Relaxed surfaces of S3Zn2Be (P-4m2)

Miller indices refer to the conventional cell with roughly a = 3.7 Å, c = 15.9 Å. A slab's termination, or an adsorbate's site, needn't be the most stable one. Unless it was free, the lattice is the bulk crystal's, which may come from another functional.

A (100) slab (6 Be, 18 S and 12 Zn atoms), relaxed in r2SCAN with the first 12 atoms held:
36
Lattice="3.6727 0 0 0 15.8272 0 0 0 23.1218" pbc="T T F"
S 0 0 10.643
Zn 1.836 1.404 10.643
S 0 5.626 10.643
Be 1.836 6.761 10.643
S 0 10.201 10.643
Zn 1.836 11.614 10.643
S 1.836 2.809 12.479
Zn 0 4.213 12.479
S 1.836 7.914 12.479
Be 0 9.066 12.479
S 1.836 13.019 12.479
Zn 0 14.423 12.479
S 0 15.764 6.743
S 0 5.671 6.873
S 0 10.087 7.007
Zn 1.836 1.078 7.307
Be 1.836 6.478 7.427
Zn 1.836 11.272 7.429
Zn 0 4.254 8.706
Zn 0 14.496 8.674
S 1.836 2.822 8.758
Be 0 9.063 8.825
S 1.836 13.071 8.788
S 1.836 7.916 8.897
S 0 10.286 14.209
S 0 5.606 14.341
Be 1.836 6.757 14.313
S 0 0.007 14.362
Zn 1.836 1.449 14.442
Zn 1.836 11.69 14.418
Be 0 8.789 15.59
Zn 0 3.867 15.802
Zn 0 14.078 15.799
S 1.836 7.938 16.045
S 1.836 2.728 16.368
S 1.836 12.927 16.361

A (116) slab (12 Be, 36 S and 24 Zn atoms), relaxed in r2SCAN with the first 24 atoms held:
72
Lattice="5.194 0 0 0 22.2104 0 0 0 23.6849" pbc="T T F"
S 0 3.625 10.671
Zn 3.896 5.543 10.737
Be 3.896 1.906 10.8
S 0 7.455 10.797
S 0 0.173 10.917
Zn 3.896 9.367 10.857
S 0 11.279 10.917
Zn 3.896 13.19 10.977
S 0 15.102 11.037
Be 3.896 20.651 11.034
Zn 3.896 17.014 11.097
S 0 18.932 11.163
S 2.597 1.803 12.522
Zn 1.299 3.721 12.588
S 2.597 5.633 12.648
Be 1.299 0.084 12.651
Zn 1.299 7.545 12.708
S 2.597 9.457 12.768
Zn 1.299 11.368 12.828
S 2.597 20.562 12.768
S 2.597 13.28 12.888
Zn 1.299 15.192 12.947
Be 1.299 18.829 12.884
S 2.597 17.11 13.014
S 0.049 11.176 6.911
S 5.051 7.191 6.956
S 0.085 15.036 7.017
S 0.111 18.84 7.126
S 5.186 3.733 7.276
S 0.183 0.383 7.402
Zn 4.202 9.236 7.42
Zn 4.227 13.104 7.498
Be 4.174 5.469 7.612
Zn 4.232 16.932 7.618
Be 4.262 2.016 7.826
Zn 4.244 20.699 7.765
Zn 1.242 7.367 8.799
Be 1.294 3.69 8.935
S 2.534 5.436 8.85
Zn 1.235 11.232 8.902
S 2.529 9.302 8.956
Zn 1.247 15.054 9.023
S 2.614 1.969 9.089
S 2.57 13.137 9.054
Be 1.319 0.245 9.162
S 2.581 16.955 9.174
Zn 1.244 18.855 9.151
S 2.6 20.739 9.322
S 0.003 22.206 14.362
Zn 3.841 1.88 14.534
S 5.178 3.781 14.511
Be 3.916 20.49 14.523
S 5.167 7.598 14.63
S 0.017 18.766 14.596
Zn 3.844 5.681 14.662
S 5.126 11.433 14.729
Be 3.891 17.045 14.75
Zn 3.832 9.503 14.783
S 5.131 15.299 14.835
Zn 3.839 13.368 14.886
Zn 1.647 0.036 15.92
Be 1.665 18.719 15.859
Zn 1.635 3.804 16.066
Be 1.577 15.266 16.073
Zn 1.63 7.631 16.187
Zn 1.605 11.499 16.265
S 2.78 20.352 16.283
S 2.589 17.002 16.409
S 2.708 1.895 16.559
S 2.682 5.699 16.667
S 2.454 13.544 16.729
S 2.646 9.559 16.774

A (201) slab (12 Be, 36 S and 24 Zn atoms), relaxed in r2SCAN with the first 28 atoms held:
72
Lattice="3.6727 0 0 0 31.8668 0 0 0 24.7229" pbc="T T F"
S 0 15.298 10.295
Zn 1.836 16.694 10.456
S 1.836 2.155 10.618
Zn 0 3.55 10.78
S 0 20.887 10.943
Be 1.836 22.014 11.074
S 1.836 7.226 11.207
Be 0 8.371 11.339
S 0 25.432 11.47
Zn 1.836 26.835 11.633
S 1.836 12.297 11.795
Zn 0 13.692 11.957
S 0 31.02 12.119
Zn 1.836 0.548 12.281
S 1.836 17.877 12.442
Zn 0 19.272 12.604
S 0 4.742 12.767
Be 1.836 5.869 12.898
S 1.836 22.948 13.031
Be 0 24.093 13.164
S 0 9.286 13.294
Zn 1.836 10.69 13.457
S 1.836 28.019 13.619
Zn 0 29.413 13.781
S 0 14.875 13.943
Zn 1.836 16.27 14.105
S 1.836 1.732 14.266
Zn 0 3.127 14.428
S 1.836 2.551 6.754
S 0 21.277 7.286
Zn 0 3.562 7.447
S 1.836 7.674 7.672
S 1.836 12.679 7.937
Be 1.836 21.984 7.898
S 0 25.756 7.859
Be 0 8.45 8.22
S 0 31.437 8.268
Zn 1.836 0.906 8.415
Zn 1.836 26.882 8.42
Zn 0 13.762 8.622
S 1.836 18.166 8.734
Zn 0 19.501 8.815
S 0 5.157 9.104
Be 1.836 6.27 9.231
S 1.836 23.354 9.478
Be 0 24.48 9.495
Zn 1.836 11.201 9.689
S 0 9.788 9.771
Zn 0 29.955 9.915
S 1.836 28.502 10.003
S 0 20.474 14.631
Be 1.836 21.651 14.711
S 1.836 6.804 14.781
Be 0 7.937 14.961
S 0 25.098 15.043
Zn 1.836 26.457 15.343
S 1.836 11.912 15.485
Zn 1.836 31.788 15.523
Zn 0 13.289 15.696
Zn 0 18.656 15.875
Be 1.836 5.171 16.026
S 0 30.559 15.973
Be 0 23.468 16.247
S 1.836 17.42 16.291
S 0 4.28 16.466
Zn 1.836 9.956 16.615
S 1.836 22.569 16.607
S 0 8.743 16.902
Zn 0 28.558 17.086
Zn 1.836 15.429 17.425
S 1.836 27.393 17.494
S 0 14.275 17.833
